Relaxed surfaces of HfZrO4 (P-1)

Miller indices refer to the conventional cell with roughly a = 5.2 Å, b = 5.2 Å, c = 5.3 Å, alpha = 89.8°, beta = 80.1°, gamma = 89.8°. A slab's termination, or an adsorbate's site, needn't be the most stable one. Unless it was free, the lattice is the bulk crystal's, which may come from another functional.

A (1-11) slab (8 Hf, 32 O and 8 Zr atoms), relaxed in r2SCAN+rVV10:
48
Lattice="6.7318 0 0 3.2393 6.5473 0 0 0 26.9369" pbc="T T F"
O 3.165 4.107 7.497
O 6.923 3.223 7.943
O 4.904 6.458 8.057
O 4.757 2.067 8.416
Zr 4.926 4.19 8.385
Hf 6.768 1.286 8.665
O 8.629 6.254 8.665
Zr 8.528 4.186 8.925
Hf 3.45 0.588 8.958
O 1.996 2.024 9.455
O 6.53 5.146 9.649
O 3.736 4.297 9.997
O 6.516 1.577 10.62
O 3.737 0.844 11.009
O 8.271 3.974 11.24
Zr 1.745 1.779 11.57
O 4.8 6.272 11.702
Hf 6.76 5.342 11.77
Hf 3.495 4.712 11.978
O 5.45 3.811 12.101
Zr 5.242 1.784 12.256
O 8.727 6.123 12.54
O 3.273 2.693 12.769
O 7.166 1.908 13.137
O 6.561 5.754 13.8
O 3.722 4.969 14.168
O 5 1.539 14.397
Zr 8.485 5.878 14.681
O 8.276 3.851 14.836
Hf 3.499 2.951 14.959
O 2.194 1.39 15.234
Hf 6.966 2.321 15.167
Zr 5.249 5.883 15.367
O 5.455 3.688 15.697
O 6.751 0.271 15.928
O 7.21 6.086 16.317
O 3.258 3.365 16.94
O 7.196 2.516 17.288
O 4.999 5.639 17.482
Hf 0.306 0.527 17.979
Zr 5.198 3.477 18.012
O 5.098 1.408 18.272
Hf 6.959 6.376 18.272
O 8.969 5.595 18.521
Zr 2.068 3.472 18.552
O 2.091 1.204 18.88
O 6.804 4.439 18.994
O 3.83 3.555 19.44

A (111) slab (8 Hf, 32 O and 8 Zr atoms), relaxed in r2SCAN+rVV10:
48
Lattice="6.7318 0 0 -3.2354 6.5299 0 0 0 26.9323" pbc="T T F"
O 1.674 1.563 7.497
O 5.432 2.394 7.928
O 0.186 5.777 8.029
Hf 3.434 1.457 8.38
O 3.279 3.571 8.402
Zr -1.459 4.355 8.647
O -2.83 5.958 8.664
Hf 0.314 1.482 8.919
Zr 1.963 5.069 8.928
O 0.499 3.618 9.439
O 5.034 0.529 9.644
O 2.253 1.36 9.98
O -1.708 4.063 10.621
O 2.251 4.779 11.005
O 0.056 1.691 11.212
Hf 0.255 3.856 11.551
O 0.075 5.899 11.687
Zr 5.265 0.314 11.78
Zr 2.003 0.938 11.969
O 3.952 1.855 12.113
Hf 3.751 3.873 12.248
O -2.747 6.05 12.556
O 1.774 2.979 12.753
O -1.052 3.737 13.108
O 1.821 6.427 13.824
O 2.231 0.656 14.179
O 3.516 4.114 14.376
Hf -2.982 6.291 14.684
O 0.052 1.779 14.819
Zr 2.002 2.697 14.963
Zr -1.26 3.321 15.152
O 0.694 4.266 15.246
Hf 0.514 6.309 15.381
O 3.949 1.944 15.721
O -1.482 5.385 15.928
O 2.477 6.102 16.311
O 1.751 2.275 16.952
O -1.029 3.106 17.288
O 3.506 0.017 17.493
Hf 3.69 2.153 18.013
Zr -1.194 5.095 18.005
O 3.599 4.207 18.268
Zr 2.228 5.809 18.285
O 0.725 0.064 18.53
Hf 0.57 2.178 18.552
O 0.583 4.388 18.903
O 5.304 1.24 19.004
O 2.331 2.072 19.436

A (11-1) slab (8 Hf, 32 O and 8 Zr atoms), relaxed in r2SCAN+rVV10:
48
Lattice="7.2875 0 0 3.1276 6.7292 0 0 0 25.9224" pbc="T T F"
O 7.66 3.552 7.627
O 4.75 2.902 7.887
O 2.675 5.443 7.945
O 6.134 6.252 8.145
Zr 8 5.258 8.54
Hf 4.422 4.865 8.641
Hf 6.609 2.334 8.83
Zr 3.301 1.6 8.884
O 5.215 0.715 9.223
O 1.233 1.58 9.278
O 6.333 4.113 9.736
O 3.361 3.463 9.869
O 4.148 5.827 10.419
O 8.51 5.194 10.613
O 3.235 0.919 10.838
O 6.621 1.869 11.025
Zr 1.205 0.89 11.349
Hf 5.124 0.408 11.457
Hf 3.073 4.44 11.628
Zr 6.961 3.994 11.74
O 1.57 2.996 12.066
O 4.952 3.968 12.225
O 10.058 6.405 12.479
O 7.169 5.756 12.707
O 4.695 1.388 13.215
O 1.806 0.74 13.443
O 6.912 3.176 13.698
O 3.007 4.148 13.857
Zr 4.903 3.151 14.183
Hf 1.503 2.704 14.294
Hf 3.613 0.007 14.466
Zr 3.372 6.254 14.574
O 5.243 5.275 14.898
O 8.63 6.226 15.084
O 3.354 1.951 15.31
O 7.716 1.318 15.504
O 8.503 3.681 16.053
O 5.531 3.031 16.187
O 3.344 5.565 16.645
O 6.65 6.429 16.699
Zr 8.563 5.544 17.038
Hf 5.256 4.81 17.092
Hf 7.442 2.279 17.281
Zr 3.864 1.886 17.383
O 5.73 0.893 17.777
O 1.901 1.701 17.977
O 7.115 4.243 18.035
O 4.204 3.592 18.295

A (110) slab (6 Hf, 24 O and 6 Zr atoms), relaxed in r2SCAN+rVV10:
36
Lattice="5.2765 0 0 0.8088 7.2425 0 0 0 24.4903" pbc="T T F"
O 3.519 2.337 7.625
O 0.754 2.421 7.579
O 1.84 6.689 7.704
Zr 4.705 4.031 7.938
O 4.543 6.124 7.904
Hf 4.791 0.713 8.092
O 3.048 4.324 9.076
Hf 2.069 2.524 9.185
Zr 2.89 6.37 9.322
O 5.709 3.917 9.589
O 3.34 0.822 9.662
O 0.69 0.894 9.772
O 1.71 5.923 11.126
O 4.358 5.853 11.188
O 2.05 2.945 11.265
Zr 4.752 0.367 11.472
Hf 5.63 4.215 11.646
O 4.7 2.417 11.804
O 3.05 0.624 12.687
Hf 2.929 6.068 12.844
Zr 2.999 2.674 13.019
O 0.424 0.096 13.226
O 4.201 4.43 13.303
O 1.572 4.36 13.364
O 1.783 2.147 14.718
O 4.41 2.218 14.828
O 2.85 6.367 14.901
Zr 5.669 3.913 15.169
Hf 0.404 0.516 15.305
O 5.511 5.959 15.414
Hf 2.959 2.328 16.399
O 4.016 4.16 16.586
Zr 3.854 6.252 16.552
O 1.443 3.594 16.786
O 1.72 0.62 16.911
O 4.231 0.704 16.865
